Relaxed structures: SrCo2Ga9

In SrCo2Ga9, one Co atom in 4 was replaced by Fe or Pd. All runs used one cell of 24 atoms, in which the atoms and the lattice relaxed.

SrCo2Ga9 (P6/mmm), relaxed in r2SCAN (our DFT code):
{"group": "P6/mmm", "cell": {"a": 7.809, "c": 3.881}, "sites": [["Co", "2c", "1/3", "2/3", 0], ["Ga", "3f", 0, 0.5, 0], ["Ga", "6m", 0.2101, 0.4201, 0.5], ["Sr", "1a", 0, 0, 0]]}

SrCo2Ga9 (P6/mmm), relaxed in PBEsol (our DFT code):
{"group": "P6/mmm", "cell": {"a": 7.814, "c": 3.826}, "sites": [["Co", "2c", "1/3", "2/3", 0], ["Ga", "3f", 0, 0.5, 0], ["Ga", "6m", 0.2087, 0.4175, 0.5], ["Sr", "1a", 0, 0, 0]]}

SrCo2Ga9 (P6/mmm), relaxed in vdW-DF2 (VASP):
{"group": "P6/mmm", "cell": {"a": 8.213, "c": 4.067}, "sites": [["Co", "2c", "1/3", "2/3", 0], ["Ga", "3f", 0, 0.5, 0], ["Ga", "6m", 0.2068, 0.4135, 0.5], ["Sr", "1a", 0, 0, 0]]}

SrCo2Ga9 (P6/mmm), relaxed in r2SCAN+SOC (our DFT code):
{"group": "P6/mmm", "cell": {"a": 7.81, "c": 3.879}, "sites": [["Co", "2c", "1/3", "2/3", 0], ["Ga", "3f", 0, 0.5, 0], ["Ga", "6m", 0.2101, 0.4201, 0.5], ["Sr", "1a", 0, 0, 0]]}

SrCo2Ga9 (P6/mmm), relaxed in HSE06 (our DFT code):
{"group": "P6/mmm", "cell": {"a": 7.824, "c": 3.872}, "sites": [["Co", "2c", "1/3", "2/3", 0], ["Ga", "3f", 0, 0.5, 0], ["Ga", "6m", 0.2102, 0.4204, 0.5], ["Sr", "1a", 0, 0, 0]]}

Fe substituting for Co in SrCo2Ga9 (P6/mmm), 1 in 4, relaxed in r2SCAN (our DFT code):
{"group": "P-6m2", "cell": {"a": 7.848, "c": 7.698}, "sites": [["Co", "1b", 0, 0, 0.5], ["Co", "1e", "2/3", "1/3", 0], ["Co", "1f", "2/3", "1/3", 0.5], ["Fe", "1a", 0, 0, 0], ["Ga", "3j", 0.3335, 0.1668, 0], ["Ga", "3k", 0.3333, 0.1666, 0.5], ["Ga", "6n", 0.1232, 0.2464, 0.249], ["Ga", "6n", 0.5428, 0.0855, 0.2512], ["Sr", "1c", "1/3", "2/3", 0], ["Sr", "1d", "1/3", "2/3", 0.5]]}

Fe substituting for Co in SrCo2Ga9 (P6/mmm), 1 in 4, relaxed in PBEsol (our DFT code):
{"group": "P-6m2", "cell": {"a": 7.848, "c": 7.597}, "sites": [["Co", "1b", 0, 0, 0.5], ["Co", "1e", "2/3", "1/3", 0], ["Co", "1f", "2/3", "1/3", 0.5], ["Fe", "1a", 0, 0, 0], ["Ga", "3j", 0.3337, 0.1668, 0], ["Ga", "3k", 0.3333, 0.1667, 0.5], ["Ga", "6n", 0.1244, 0.2488, 0.249], ["Ga", "6n", 0.5415, 0.083, 0.2512], ["Sr", "1c", "1/3", "2/3", 0], ["Sr", "1d", "1/3", "2/3", 0.5]]}

Fe substituting for Co in SrCo2Ga9 (P6/mmm), 1 in 4, relaxed in vdW-DF2 (VASP):
{"group": "P-6m2", "cell": {"a": 8.227, "c": 8.089}, "sites": [["Co", "1b", 0, 0, 0.5], ["Co", "1e", "2/3", "1/3", 0], ["Co", "1f", "2/3", "1/3", 0.5], ["Fe", "1a", 0, 0, 0], ["Ga", "3j", 0.3338, 0.1669, 0], ["Ga", "3k", 0.3333, 0.1667, 0.5], ["Ga", "6n", 0.1259, 0.2518, 0.2487], ["Ga", "6n", 0.5394, 0.0788, 0.2516], ["Sr", "1c", "1/3", "2/3", 0], ["Sr", "1d", "1/3", "2/3", 0.5]]}

Fe substituting for Co in SrCo2Ga9 (P6/mmm), 1 in 4, relaxed in r2SCAN+SOC (our DFT code):
{"group": "P-6m2", "cell": {"a": 7.848, "c": 7.694}, "sites": [["Co", "1c", "1/3", "2/3", 0], ["Co", "1d", "1/3", "2/3", 0.5], ["Co", "1f", "2/3", "1/3", 0.5], ["Fe", "1e", "2/3", "1/3", 0], ["Ga", "3j", 0.0003, 0.5001, 0], ["Ga", "3k", 0.5, 0.0001, 0.5], ["Ga", "6n", 0.2093, 0.4186, 0.2513], ["Ga", "6n", 0.4204, 0.2102, 0.2489], ["Sr", "1a", 0, 0, 0], ["Sr", "1b", 0, 0, 0.5]]}

Fe substituting for Co in SrCo2Ga9 (P6/mmm), 1 in 4, relaxed in HSE06 (our DFT code):
{"group": "P-6m2", "cell": {"a": 7.865, "c": 7.676}, "sites": [["Co", "1b", 0, 0, 0.5], ["Co", "1e", "2/3", "1/3", 0], ["Co", "1f", "2/3", "1/3", 0.5], ["Fe", "1a", 0, 0, 0], ["Ga", "3j", 0.3332, 0.1666, 0], ["Ga", "3k", 0.3331, 0.1666, 0.5], ["Ga", "6n", 0.1227, 0.2453, 0.2487], ["Ga", "6n", 0.543, 0.0859, 0.2513], ["Sr", "1c", "1/3", "2/3", 0], ["Sr", "1d", "1/3", "2/3", 0.5]]}

Pd substituting for Co in SrCo2Ga9 (P6/mmm), 1 in 4, relaxed in r2SCAN (our DFT code):
{"group": "P-6m2", "cell": {"a": 7.89, "c": 7.818}, "sites": [["Co", "1c", "1/3", "2/3", 0], ["Co", "1d", "1/3", "2/3", 0.5], ["Co", "1f", "2/3", "1/3", 0.5], ["Ga", "3j", 0.01, 0.505, 0], ["Ga", "3k", 0.0007, 0.5003, 0.5], ["Ga", "6n", 0.2099, 0.4198, 0.2525], ["Ga", "6n", 0.4098, 0.2049, 0.26], ["Pd", "1e", "2/3", "1/3", 0], ["Sr", "1a", 0, 0, 0], ["Sr", "1b", 0, 0, 0.5]]}

Pd substituting for Co in SrCo2Ga9 (P6/mmm), 1 in 4, relaxed in PBEsol (our DFT code):
{"group": "P-6m2", "cell": {"a": 7.892, "c": 7.721}, "sites": [["Co", "1c", "1/3", "2/3", 0], ["Co", "1d", "1/3", "2/3", 0.5], ["Co", "1f", "2/3", "1/3", 0.5], ["Ga", "3j", 0.0098, 0.5049, 0], ["Ga", "3k", 0.0007, 0.5003, 0.5], ["Ga", "6n", 0.2093, 0.4186, 0.2524], ["Ga", "6n", 0.4084, 0.2042, 0.2599], ["Pd", "1e", "2/3", "1/3", 0], ["Sr", "1a", 0, 0, 0], ["Sr", "1b", 0, 0, 0.5]]}

Pd substituting for Co in SrCo2Ga9 (P6/mmm), 1 in 4, relaxed in vdW-DF2 (VASP):
{"group": "P-6m2", "cell": {"a": 8.345, "c": 8.216}, "sites": [["Co", "1c", "1/3", "2/3", 0], ["Co", "1d", "1/3", "2/3", 0.5], ["Co", "1f", "2/3", "1/3", 0.5], ["Ga", "3j", 0.011, 0.5055, 0], ["Ga", "3k", 0.0008, 0.5004, 0.5], ["Ga", "6n", 0.2082, 0.4165, 0.2534], ["Ga", "6n", 0.4039, 0.2019, 0.2611], ["Pd", "1e", "2/3", "1/3", 0], ["Sr", "1a", 0, 0, 0], ["Sr", "1b", 0, 0, 0.5]]}

Pd substituting for Co in SrCo2Ga9 (P6/mmm), 1 in 4, relaxed in r2SCAN+SOC (our DFT code):
{"group": "P-6m2", "cell": {"a": 7.887, "c": 7.822}, "sites": [["Co", "1c", "1/3", "2/3", 0], ["Co", "1d", "1/3", "2/3", 0.5], ["Co", "1f", "2/3", "1/3", 0.5], ["Ga", "3j", 0.01, 0.505, 0], ["Ga", "3k", 0.0007, 0.5003, 0.5], ["Ga", "6n", 0.21, 0.42, 0.2524], ["Ga", "6n", 0.4102, 0.2051, 0.2599], ["Pd", "1e", "2/3", "1/3", 0], ["Sr", "1a", 0, 0, 0], ["Sr", "1b", 0, 0, 0.5]]}

Pd substituting for Co in SrCo2Ga9 (P6/mmm), 1 in 4, relaxed in HSE06 (our DFT code):
{"group": "P-6m2", "cell": {"a": 7.905, "c": 7.812}, "sites": [["Co", "1c", "1/3", "2/3", 0], ["Co", "1d", "1/3", "2/3", 0.5], ["Co", "1f", "2/3", "1/3", 0.5], ["Ga", "3j", 0.0104, 0.5052, 0], ["Ga", "3k", 0.0008, 0.5004, 0.5], ["Ga", "6n", 0.21, 0.4199, 0.2529], ["Ga", "6n", 0.4104, 0.2052, 0.2603], ["Pd", "1e", "2/3", "1/3", 0], ["Sr", "1a", 0, 0, 0], ["Sr", "1b", 0, 0, 0.5]]}
